Relaxed structures: amorphous SiO2/HfO2 with an oxide layer of 50% Be and 50% W

Each slab has the added oxide between SiO2 below and HfO2 above. Learned potentials melted, quenched and relaxed it. DFT then relaxed only its middle, for up to 12 steps.

A slab (Be4Hf24O112Si24W4), relaxed in r2SCAN:
168
Lattice="10.5 0 0 0 10.5 0 0 0 29" pbc="T T F"
O 4.976 3.59 5.213
O 7.311 4.863 5.265
O 5.118 6.359 5.274
O 6.064 8.851 5.326
O 5.819 0.955 5.415
O 8.28 0.032 5.546
O 8.697 2.614 5.519
O 0.345 1.408 5.592
O 3.318 1.573 5.692
Si 5.746 4.946 5.73
O 3.46 8.271 5.929
Si 4.845 2.131 5.965
O 9.864 5.05 6.023
Si 5.002 7.804 6.003
Si 6.719 10.214 5.95
Si 9.296 1.217 6.096
Si 8.514 4.124 6.077
Si 1.825 1.175 6.27
O 1.703 10.051 6.275
O 1.164 7.209 6.481
Si 2.095 8.552 6.755
Si 0.31 5.913 7.054
O 5.679 4.941 7.362
O 5.481 2.404 7.475
O 1.847 2.175 7.558
O 7.958 3.794 7.574
O 5.318 7.782 7.603
O 6.62 9.999 7.588
O 9.252 0.925 7.725
O 1.253 4.799 7.787
Si 6.4 3.652 8.046
O 9.771 6.56 8.08
O 2.117 8.838 8.354
Si 1.799 3.466 8.536
Si 5.643 9.071 8.537
O 8.858 8.914 8.754
O 4.357 10.012 8.855
O 3.298 3.8 9.038
Si 9.008 0.031 9.069
Si 9.494 7.521 9.331
Si 2.853 9.802 9.423
O 2.336 0.8 9.572
O 5.978 3.784 9.6
O 0.862 2.944 9.774
O 6.15 8.414 9.905
O 10.322 0.379 9.968
O 7.771 0.482 10.046
Si 4.458 4.082 10.131
O 8.512 6.649 10.22
O 0.311 7.86 10.223
Si 1.022 1.409 10.3
O 4.292 5.61 10.637
O 2.456 9.198 10.928
O 4.207 3.12 11.392
Si 1.317 8.057 11.439
Si 6.049 8.185 11.519
Si 7.343 0.487 11.624
Si 8.395 6.384 11.824
O 2.165 6.739 11.809
O 1.341 1.367 11.877
O 6.37 1.744 11.92
Si 3.762 6.383 11.962
O 4.522 7.83 11.969
O 6.605 9.616 12.047
O 6.876 6.92 12.064
O 8.6 4.853 12.187
O 4.023 0.754 12.444
Si 4.881 2.096 12.425
O 8.664 0.625 12.572
O 9.443 7.299 12.606
O 0.838 8.893 12.794
Hf 2.405 10.373 13.049
Be 1.129 2.329 13.139
O 10.103 2.785 13.166
Be 9.45 4.213 13.206
O 3.942 5.444 13.262
O 2.003 3.695 13.395
Be 9.861 8.437 13.451
Si 9.024 1.702 13.738
O 4.762 2.902 13.921
O 7.733 2.527 14.182
O 1.645 1.19 14.279
O 6.11 8.238 14.274
O 3.559 9.391 14.414
W 3.33 4.056 14.498
O 9.715 4.843 14.641
O 9.016 8.901 14.667
O 5.779 0.512 14.78
O 9.724 1.027 15.047
Be 7.562 8.216 15.05
W 5.166 9.353 15.3
O 3.28 5.443 15.696
O 7.887 6.764 15.671
Hf 6.542 2.16 15.751
O 2.499 3.061 15.864
W 8.719 5.277 16.037
O 7.057 9.226 16.218
Hf 1.022 1.538 16.285
O 7.428 4.111 16.252
Hf 8.866 10.085 16.335
O 4.507 8.023 16.564
O 5.013 2.882 16.702
O 0.533 10.168 16.866
O 4.571 10.373 16.937
O 7.792 1.28 16.981
O 10.197 2.372 17.398
Hf 3.448 6.542 17.414
O 9.747 5.42 17.519
O 1.56 7.205 17.704
O 9.219 8.654 17.827
O 4.997 5.29 17.927
Hf 3.834 3.478 18.096
O 2.402 1.96 18.289
O 2.362 4.886 18.436
Hf 0.684 8.812 18.449
W 4.505 9.392 18.468
O 6.243 9.256 18.74
O 2.528 9.672 18.655
Hf 8.886 2.096 18.924
O 7.584 3.576 18.986
O 4.153 7.652 19.037
Hf 0.523 5.381 19.069
Hf 6.394 5.052 19.349
O 8.344 0.216 19.359
Hf 8.017 8.712 19.415
O 7.157 6.86 19.51
O 0.443 0.088 19.784
O 4.412 0.248 19.775
Hf 2.308 0.829 19.822
O 4.874 3.585 19.793
O 10.281 3.649 19.769
O 10.376 7.208 19.757
O 3.476 1.855 21.402
O 8.727 1.85 21.402
O 3.478 5.347 21.397
O 8.726 5.352 21.397
O 3.476 8.864 21.395
O 8.725 8.863 21.393
O 6.002 1.849 21.591
O 0.751 1.853 21.601
O 0.749 5.35 21.594
O 6 5.345 21.598
O 5.998 8.849 21.595
O 0.749 8.854 21.591
Hf 4.883 0.1 21.883
Hf 10.133 0.102 21.886
Hf 4.883 3.596 21.888
Hf 10.135 3.599 21.889
Hf 4.889 7.098 21.884
Hf 10.136 7.102 21.881
Hf 7.466 1.847 22.984
Hf 2.22 1.851 22.988
Hf 2.221 5.35 22.98
Hf 7.471 5.346 22.983
Hf 2.22 8.854 22.978
Hf 7.471 8.851 22.98
O 1.067 0.1 23.412
O 3.509 0.102 23.357
O 6.316 0.1 23.409
O 8.758 0.099 23.358
O 1.071 3.603 23.415
O 3.511 3.601 23.361
O 6.319 3.595 23.413
O 8.759 3.601 23.357
O 1.074 7.102 23.403
O 3.513 7.103 23.35
O 6.324 7.097 23.409
O 8.763 7.104 23.35

A slab (Be4Hf24O112Si24W4), relaxed in r2SCAN:
168
Lattice="10.5 0 0 0 10.5 0 0 0 30" pbc="T T F"
O 4.485 0.013 5.136
O 4.401 7.62 5.199
O 4.502 2.638 5.682
Si 3.951 9.093 5.735
O 2.312 8.982 5.776
O 3.802 5.15 5.878
Si 5.057 1.201 6.133
O 6.688 1.162 6.298
O 2.048 3.235 6.51
Si 3.596 3.694 6.527
Si 4.222 6.594 6.479
O 0.42 6.954 6.913
Si 1.615 8.083 6.985
O 10.227 4.294 7.136
O 8.996 0.065 7.185
O 5.656 6.439 7.222
O 4.698 9.013 7.199
O 8.428 6.353 7.411
O 2.917 7.122 7.394
Si 7.608 0.792 7.614
Si 0.862 3.185 7.61
O 4.47 0.941 7.65
Si 9.959 5.845 7.652
O 0.477 1.61 7.793
O 0.916 9.347 7.786
Si 10.395 0.1 8.047
O 4.059 3.789 8.074
Si 6.963 6.134 8.114
Si 5.059 10.08 8.346
O 6.933 4.547 8.404
O 8.03 2.126 8.485
O 6.671 10.283 8.513
O 1.39 3.783 9.037
O 10.441 5.957 9.193
Si 7.182 3.218 9.291
O 6.756 7.024 9.436
O 5.785 2.478 9.46
Si 4.277 3.011 9.452
O 3.212 1.836 9.656
O 10.046 10.358 9.66
O 4.295 9.923 9.762
Si 0.819 4.929 10.062
O 8.88 8.054 10.479
Si 3.615 0.62 10.688
O 7.883 3.486 10.723
O 4.272 4.016 10.765
Si 7.495 7.279 10.837
O 2.141 5.424 10.872
Si 9.48 9.523 10.918
O 10.325 4.632 11.303
O 2.329 0.264 11.54
O 4.832 1.318 11.565
O 7.583 5.872 11.622
O 8.218 10.352 11.579
Si 2.979 4.339 11.732
O 6.661 8.249 11.83
Si 7.707 4.335 12.088
O 2.553 2.84 12.216
O 10.396 9.149 12.23
Be 1.794 1.368 12.491
Si 7.284 9.524 12.601
Si 10.254 5.188 12.84
Hf 4.687 2.61 12.985
O 6.529 3.67 12.979
O 3.757 4.753 13.123
O 9.866 6.742 13.092
O 8.906 4.317 13.258
O 6.12 10.316 13.313
O 0.576 1.41 13.407
O 1.224 4.883 13.434
Si 9.945 8.308 13.555
O 3.612 1.001 13.779
O 8.308 8.947 13.855
O 4.043 8.887 14.467
O 5.742 2.066 14.709
W 4.751 10.413 14.656
W 2.6 4.819 14.827
Si 10.45 1.585 14.852
O 8.819 1.894 14.88
O 0.265 8.432 14.9
Hf 7.323 3.167 15.093
O 6.96 5.214 15.416
O 3.886 5.925 15.42
Be 7.577 9.026 15.392
O 3.23 3.281 15.511
O 0.561 2.974 15.57
O 1.387 5.559 15.845
O 6.475 10.067 15.836
O 0.385 0.406 15.908
O 8.122 7.768 16.108
O 4.085 0.642 16.301
O 5.65 7.509 16.487
O 2.838 8.162 16.645
Be 3.393 2.167 16.706
Hf 0.887 9.122 16.724
W 7.223 6.352 16.811
O 6.799 2.821 17.083
Si 0.674 2.974 17.186
W 3.995 6.947 17.17
Hf 5.973 0.934 17.322
O 8.512 5.215 17.439
Be 1.216 5.813 17.471
O 2.013 2.139 17.617
O 9.802 2.353 17.808
O 0.518 7.229 17.798
O 0.532 4.437 17.866
O 5.659 5.562 17.886
O 2.829 5.752 17.875
O 4.382 2.355 18.006
O 9.884 9.47 18.044
O 2.175 9.898 18.344
O 7.553 0.468 18.457
O 7.523 7.257 18.704
O 5.002 0.04 18.929
O 4.352 7.622 18.936
Hf 5.69 3.679 18.953
Hf 9.591 0.738 19.066
Hf 9.219 4.166 19.072
Hf 3.047 1.061 19.196
Hf 9.557 7.724 19.181
O 7.274 4.707 19.739
Hf 2.619 8.516 19.866
O 9.93 5.779 19.957
Hf 5.942 6.541 19.983
O 0.81 0.958 20.24
O 6.147 2.126 20.22
O 9.054 2.466 20.21
O 4.472 4.739 20.151
Hf 6.616 10.357 20.213
O 0.677 8.386 20.38
O 1.114 3.74 20.454
O 8.718 10.017 20.463
O 3.163 10.176 20.808
O 3.562 2.191 20.88
O 6.37 8.429 20.853
O 8.944 7.584 21.234
O 3.325 7.572 21.445
Hf 2.734 4.149 21.488
Hf 0.06 2.441 21.635
Hf 10.188 5.953 22.029
O 6.087 6.158 21.994
Hf 10.023 9.334 22.045
Hf 5.364 2.452 22.096
O 6.23 0.325 22.168
O 1.685 5.695 22.313
Hf 2.589 0.604 22.548
O 9.778 4.029 22.594
Hf 7.451 7.647 22.629
O 9.737 0.861 22.691
O 1.836 2.532 22.72
O 4.47 4.156 22.822
O 7.258 2.735 22.886
O 1.303 9.659 22.852
O 0.217 7.57 23.099
Hf 2.308 7.728 23.103
O 8.393 9.326 23.247
O 8.514 6.069 23.336
O 4.305 1.346 23.372
Hf 8.027 0.985 23.806
Hf 5.112 5.869 23.845
O 3.425 9.46 23.804
Hf 5.344 9.911 23.785
Hf 8.151 4.112 24.02
O 5.91 7.939 23.956
O 3.358 6.6 24.347
O 6.497 4.87 24.819
O 8.749 2.456 24.925
O 6.584 0.292 24.976

A slab (Be4Hf24O112Si24W4), relaxed in r2SCAN:
168
Lattice="10.5 0 0 0 10.5 0 0 0 29" pbc="T T F"
O 0.985 2.749 5.162
O 1.237 5.369 5.288
O 4.037 5.784 5.359
O 2.121 0.061 5.536
O 10.129 0.573 5.536
O 2.299 7.861 5.513
O 9.185 4.072 5.744
O 6.572 4.59 5.847
Si 2.515 6.272 5.836
O 8.583 8.67 5.841
Si 1.067 1.28 5.871
O 7.373 2.01 5.924
Si 0.334 4.105 5.859
O 6.233 7.219 5.907
Si 5.492 5.781 6.173
Si 7.741 3.559 6.375
Si 1.964 9.177 6.411
Si 9.562 9.841 6.449
O 6.373 9.893 6.38
Si 7.108 8.425 6.54
Si 7.122 0.737 6.939
O 0.416 9.106 6.961
O 1.441 1.63 7.44
O 8.574 0.166 7.466
O 0.587 4.054 7.46
O 2.531 6.176 7.454
O 5.068 5.57 7.734
O 2.905 9.26 7.737
O 7.752 3.458 8.031
O 3.155 3.699 8.004
O 7.347 8.009 8.099
O 6.284 1.317 8.195
Si 1.657 3.068 8.176
Si 3.575 5.255 8.288
Si 6.959 2.522 9.132
Si 2.805 9.805 9.253
O 3.386 0.824 9.626
O 1.353 2.674 9.709
Si 7.413 7.794 9.673
O 1.281 10.275 9.731
O 3.427 5.551 9.839
O 5.929 3.498 9.955
O 8.111 6.375 10.05
Si 1.893 1.226 10.236
O 3.478 8.706 10.199
O 7.886 1.878 10.349
O 5.918 7.824 10.32
O 8.366 8.967 10.284
Si 4.612 8.166 11.214
Si 3.341 5.468 11.439
Si 5.937 3.869 11.557
Si 8.285 6.02 11.642
O 1.787 1.377 11.804
Si 7.626 1.529 11.947
Si 8.49 9.095 11.899
O 4.396 4.301 11.989
O 6.988 5.036 11.957
O 1.929 5.055 12.02
O 9.666 5.304 11.998
O 3.967 6.868 11.964
O 7.537 10.425 12.195
O 6.305 2.456 12.312
Be 0.495 4.668 12.311
O 8.102 7.528 12.375
O 4.971 9.224 12.359
O 9.942 9.505 12.516
O 8.725 2.047 13.027
Si 1.594 1.905 13.289
O 0.461 3.193 13.322
O 2.989 2.488 13.796
Be 3.522 3.931 13.884
Si 5.192 9.482 13.954
O 0.963 0.62 14.055
O 5.327 0.65 14.062
O 1.488 8.25 14.138
Si 9.499 2.902 14.163
W 0.156 9.402 14.332
O 4.994 3.828 14.477
O 8.809 4.313 14.547
O 6.511 8.841 14.527
O 9.143 8.454 14.675
O 2.526 4.866 14.775
O 3.886 9.138 14.782
Be 2.846 8.131 14.97
Be 7.668 8.057 15.006
W 5.153 2.15 15.074
O 9.848 2.119 15.533
O 0.248 6.617 15.977
O 6.615 2.201 16.07
O 7.571 6.895 16.092
O 2.957 7.064 16.129
O 0.27 9.682 16.144
O 3.859 1.946 16.246
Hf 8.987 5.426 16.173
W 1.836 5.486 16.286
O 0.339 4.296 16.497
Hf 10.401 2.439 17.45
O 2.625 4.338 17.541
O 8.462 3.946 17.6
Hf 0.107 8.182 17.559
O 8.678 8.979 17.723
O 2.03 9.061 17.815
O 5.352 8.689 17.885
O 8.796 1.321 17.988
O 1.711 1.562 17.954
O 5.32 3.681 17.973
O 5.318 6.156 18.054
O 1.625 6.54 18.115
O 9.063 6.465 18.092
Hf 7.156 7.652 18.127
O 5.322 1.142 18.16
Hf 7.019 2.371 18.212
Hf 3.546 7.751 18.225
Hf 3.621 2.381 18.265
O 0.159 3.795 19.101
W 5.338 4.942 19.395
O 0.083 9.076 19.393
Hf 8.864 10.284 19.406
Hf 1.761 10.387 19.402
Hf 8.954 5.005 19.461
Hf 1.758 5.055 19.497
Hf 5.374 10.114 19.47
O 6.948 3.882 19.72
O 3.587 9.109 19.72
O 7.129 9.058 19.67
O 3.727 3.89 19.779
O 3.649 6.332 19.849
O 7.02 6.303 19.819
O 0.061 1.012 19.942
O 3.476 1.137 19.886
O 7.127 1.111 19.896
O 0.093 6.123 20.058
O 1.825 5.15 21.562
O 5.334 5.155 21.558
O 8.832 5.154 21.564
O 1.827 10.398 21.56
O 5.336 10.401 21.558
O 8.837 10.401 21.553
O 5.339 7.678 21.748
O 1.83 2.422 21.76
O 5.332 2.426 21.75
O 8.831 2.428 21.752
O 1.84 7.675 21.757
O 8.842 7.676 21.756
Hf 0.079 1.308 22.043
Hf 3.582 1.31 22.045
Hf 7.084 1.31 22.039
Hf 3.589 6.561 22.043
Hf 7.088 6.561 22.044
Hf 0.089 6.558 22.05
Hf 1.83 3.893 23.145
Hf 5.334 3.895 23.139
Hf 8.831 3.894 23.145
Hf 1.84 9.144 23.145
Hf 5.341 9.143 23.14
Hf 8.842 9.146 23.141
O 0.083 5.183 23.522
O 3.581 5.185 23.511
O 7.08 5.187 23.517
O 0.083 10.432 23.515
O 3.585 10.435 23.513
O 7.093 10.435 23.509
O 0.077 2.741 23.572
O 3.585 2.745 23.57
O 7.08 2.744 23.568
O 0.093 7.991 23.577
O 3.595 7.993 23.572
O 7.088 7.994 23.57

A slab (Be4Hf24O112Si24W4), relaxed in r2SCAN:
168
Lattice="10.5 0 0 0 10.5 0 0 0 29" pbc="T T F"
O 5.09 1.649 5.185
O 2.459 2.173 5.2
O 3.092 10.142 5.167
O 7.808 2.2 5.45
O 2.63 7.328 5.474
Si 3.602 1.123 5.67
O 6.095 4.151 5.711
O 10.441 2.784 5.765
O 9.418 0.23 5.928
Si 6.279 2.517 5.901
O 2.141 4.635 5.858
O 0.182 6.115 5.92
Si 3.26 8.761 6.017
Si 1.507 3.139 6.097
Si 9.194 1.832 6.226
O 4.846 8.746 6.241
Si 1.749 6.162 6.25
O 8.343 5.433 6.357
O 9.32 8.074 6.484
Si 6.777 5.261 6.702
O 6.265 6.781 6.657
O 7.219 9.412 6.78
Si 9.443 6.507 6.856
Si 8.832 9.543 6.881
Si 6.088 8.315 7.147
O 3.617 1.126 7.301
O 6.202 2.205 7.5
O 2.619 8.9 7.495
O 1.699 2.822 7.692
O 8.988 1.961 7.851
O 1.749 6.509 7.858
O 6.53 4.688 8.201
Si 3.077 2.262 8.328
O 4.138 3.494 8.428
O 9.324 9.931 8.379
O 9.465 6.393 8.488
Si 5.746 3.326 8.578
Si 2.61 7.685 8.57
O 5.972 8.357 8.78
O 3.969 6.852 8.883
Si 9.287 0.903 9.08
O 3.028 1.512 9.706
O 0.159 1.462 9.758
O 0.034 4.133 9.861
Si 9.568 5.465 9.861
Si 5.08 7.562 9.856
O 2.051 8.442 9.887
O 6.069 2.815 10.046
O 8.082 4.99 10.343
O 8.314 0.838 10.4
O 5.897 6.452 10.637
Si 0.242 2.761 10.735
O 4.394 8.564 10.929
O 10.119 6.334 11.129
Si 2.934 1.583 11.295
Si 2.829 8.915 11.262
Si 6.978 5.568 11.395
O 1.636 2.563 11.574
Si 5.767 2.858 11.625
O 2.762 0.018 11.682
O 9.509 2.703 11.831
Si 8.387 1.451 11.925
O 4.266 2.297 11.927
O 6.134 4.373 12.119
O 6.879 1.921 12.309
O 7.818 6.494 12.434
O 2.158 8.067 12.423
Si 9.45 6.494 12.597
Be 0.894 8.446 13.122
O 8.845 0.6 13.206
O 10.068 7.747 13.357
O 9.649 5.235 13.693
O 1.194 9.833 13.895
O 3.253 4.217 14.026
Be 9.893 3.717 14.063
Be 8.761 1.308 14.518
O 8.707 2.89 14.689
O 3.784 0.125 14.833
O 0.778 3.466 14.784
O 5.59 7.438 14.879
Be 9.358 5.924 15.107
O 7.814 8.793 15.183
W 2.132 10.107 15.35
W 2.432 3.816 15.441
O 7.922 5.733 15.719
O 6.263 2.011 15.758
O 1.122 0.944 15.933
O 1.799 8.359 15.934
O 8.928 0.548 15.977
O 5.592 4.897 15.972
O 0.003 6.298 15.973
Hf 7.299 3.596 16.071
O 3.468 2.491 16.171
W 6.218 6.572 16.183
Hf 4.76 1.003 16.512
O 2.656 5.305 16.485
Si 0.598 7.561 16.672
W 8.194 9.457 16.683
O 9.871 8.616 17.029
O 3.216 10.215 17.224
O 6.517 10.214 17.258
Hf 10.286 1.625 17.367
O 8.833 3.098 17.371
O 1.11 3.129 17.545
O 4.843 6.953 17.558
O 7.204 7.673 17.598
O 6.615 3.804 18.123
O 1.371 7.077 18.064
Hf 3.244 5.879 18.291
O 0.948 0.244 18.44
O 8.673 0.198 18.563
O 4.874 1.274 18.68
O 3.532 3.932 18.751
Hf 3.065 10.473 19.163
Hf 6.549 0.2 19.326
Hf 8.478 3.631 19.288
Hf 1.379 3.47 19.439
O 10.033 4.965 19.437
Hf 5.957 7.541 19.377
O 4.857 9.212 19.395
O 10.103 2.229 19.531
Hf 5.394 3.911 19.64
O 4.802 5.831 19.747
Hf 0.292 6.788 19.745
O 9.836 8.463 19.844
Hf 10.22 10.345 19.874
O 2 5.5 20.007
O 2.356 1.802 20.076
O 7.264 2.035 20.071
O 7.308 5.16 20.097
O 7.271 8.923 20.096
O 2.099 9.002 20.103
O 0.841 0.141 21.679
O 6.09 0.136 21.691
O 0.836 3.637 21.68
O 6.086 3.631 21.693
O 0.838 7.139 21.681
O 6.087 7.127 21.693
O 3.37 0.136 21.875
O 8.618 0.134 21.885
O 3.366 3.64 21.877
O 8.613 3.631 21.893
O 3.368 7.139 21.877
O 8.616 7.133 21.888
Hf 2.252 1.887 22.159
Hf 7.502 1.881 22.18
Hf 2.251 5.388 22.161
Hf 7.501 5.383 22.179
Hf 2.253 8.888 22.161
Hf 7.505 8.883 22.175
Hf 4.836 0.134 23.272
Hf 10.094 0.135 23.27
Hf 4.835 3.636 23.273
Hf 10.093 3.632 23.272
Hf 4.835 7.135 23.273
Hf 10.091 7.135 23.271
O 0.889 1.888 23.637
O 0.887 5.386 23.638
O 0.887 8.89 23.636
O 6.131 8.884 23.642
O 3.689 1.887 23.688
O 6.131 1.882 23.652
O 8.946 1.881 23.705
O 3.689 5.389 23.693
O 6.132 5.38 23.652
O 8.947 5.386 23.701
O 3.688 8.886 23.696
O 8.945 8.886 23.701

A slab (Be4Hf24O112Si24W4), relaxed in r2SCAN:
168
Lattice="10.5 0 0 0 10.5 0 0 0 29" pbc="T T F"
O 4.387 8.602 5.146
O 2.157 7.042 5.286
O 7.006 9.18 5.311
O 1.742 9.541 5.364
O 4.971 0.527 5.556
O 9.665 8.575 5.574
Si 2.89 8.423 5.722
Si 5.517 9.542 5.863
O 5.868 2.868 6.001
O 2.182 4.626 6.026
O 10.315 5.756 5.966
O 10.125 0.453 6.094
O 7.888 6.806 6.07
Si 8.16 8.385 6.145
O 8.047 4.34 6.17
Si 0.329 9.527 6.184
O 3.144 2.26 6.309
Si 1.388 6 6.263
Si 4.702 1.822 6.467
O 0.4 2.81 6.484
Si 8.85 5.644 6.634
Si 1.938 3.24 6.789
Si 7.188 3.207 6.892
O 8.286 2.009 7.048
Si 9.874 1.693 7.066
O 3.113 8.473 7.338
O 5.635 9.435 7.476
O 8.072 8.752 7.739
O 0.643 9.047 7.721
O 1.496 6.551 7.795
O 4.987 1.571 8.06
O 8.966 5.626 8.258
Si 1.843 8.073 8.263
O 1.97 3.516 8.373
O 6.578 3.609 8.362
O 10.328 1.296 8.55
Si 6.776 9.222 8.603
Si 5.48 2.689 9.162
O 7.26 0.013 9.454
O 4.217 3.55 9.699
Si 9.396 5.074 9.748
O 6.216 8.154 9.712
O 9.941 3.518 9.786
Si 2.623 3.625 9.834
O 1.986 8.197 9.798
Si 0.228 2.082 9.924
O 0.058 6.133 10.166
O 1.787 2.36 10.428
O 6.099 2.043 10.49
O 2.266 4.952 10.675
Si 6.736 0.608 10.888
O 10.409 1.014 11.107
O 8.413 5.094 11.101
Si 5.545 8.469 11.168
O 4.027 7.987 11.275
Si 2.486 8.352 11.301
Si 1.098 5.822 11.371
O 5.565 10.071 11.379
O 2.096 9.86 11.679
O 7.78 0.739 12.068
O 1.685 7.161 12.089
Si 0.935 0.361 12.176
O 6.278 7.655 12.345
O 0.14 5.163 12.52
Si 9.029 5.425 12.598
O 8.679 6.963 12.966
O 1.661 1.426 13.132
O 10.438 9.887 13.051
O 2.652 4.199 13.171
Be 7.611 0.414 13.509
Si 7.305 7.613 13.571
O 8.609 4.548 13.967
O 3.081 8.389 14.036
O 4.085 2.038 14.052
O 7.552 9.15 14.103
W 2.295 2.875 14.166
O 6.434 0.96 14.457
O 8.793 0.691 14.705
O 0.567 3.262 14.651
O 0.205 7.891 14.712
O 6.854 6.582 14.755
W 9.98 9.815 14.835
Be 9.695 3.778 14.865
Si 5.354 2.034 15.006
W 1.971 7.573 15.041
O 5.937 3.551 15.47
O 0.765 0.103 15.603
O 2.512 5.936 15.558
Hf 7.381 4.998 15.803
O 2.93 3.336 15.878
Hf 7.033 10.152 16.019
O 9.064 3.875 16.296
Be 3.159 4.752 16.295
O 5.482 8.99 16.272
O 8.877 9.062 16.288
O 5.18 1.399 16.519
O 2.052 8.497 16.572
O 7.781 6.367 17.44
O 7.785 1.102 17.482
O 4.054 4.814 17.577
Hf 5.063 2.98 17.771
O 6.986 3.944 17.898
Hf 8.857 2.767 18.02
O 0.326 7.017 17.962
O 3.418 7.252 18.119
Hf 5.081 8.513 18.119
O 7.117 9.181 18.13
O 0.263 9.468 18.15
Hf 8.968 8.184 18.175
O 3.365 9.72 18.205
O 0.3 2.258 18.255
O 3.273 2.383 18.453
W 1.82 8.291 18.495
Be 1.784 2.715 18.999
O 5.571 6.791 19.233
O 5.562 1.578 19.25
Hf 7.182 5.517 19.259
Hf 7.186 0.301 19.414
Hf 3.77 5.635 19.393
Hf 0.092 0.551 19.508
Hf 3.661 0.697 19.537
Hf 0.123 5.665 19.524
O 9.045 4.247 19.585
O 1.771 4.27 19.68
O 8.87 6.771 19.712
O 8.792 1.552 19.764
O 1.839 6.901 19.842
O 5.311 4.323 19.874
O 8.92 9.498 19.867
O 5.337 9.624 19.894
O 1.807 9.432 19.977
O 1.804 1.48 20.064
O 3.625 0.148 21.55
O 0.126 0.153 21.549
O 7.119 0.151 21.552
O 0.118 5.402 21.553
O 3.618 5.402 21.555
O 7.12 5.399 21.554
O 0.119 2.877 21.747
O 3.621 2.874 21.74
O 7.117 2.874 21.745
O 0.115 8.125 21.748
O 7.123 8.121 21.742
O 3.619 8.123 21.751
Hf 1.87 3.992 22.033
Hf 5.368 3.993 22.035
Hf 8.867 3.991 22.035
Hf 1.868 9.239 22.033
Hf 5.372 9.239 22.034
Hf 8.868 9.241 22.033
Hf 0.12 1.404 23.134
Hf 3.622 1.404 23.132
Hf 7.118 1.406 23.136
Hf 0.114 6.654 23.139
Hf 3.616 6.653 23.14
Hf 7.119 6.655 23.137
O 1.873 0.108 23.504
O 5.373 0.111 23.506
O 8.873 0.114 23.501
O 1.867 5.358 23.509
O 5.366 5.361 23.51
O 8.867 5.361 23.509
O 1.873 2.55 23.557
O 5.367 2.554 23.563
O 8.867 2.554 23.562
O 1.863 7.8 23.563
O 5.372 7.802 23.561
O 8.865 7.806 23.568
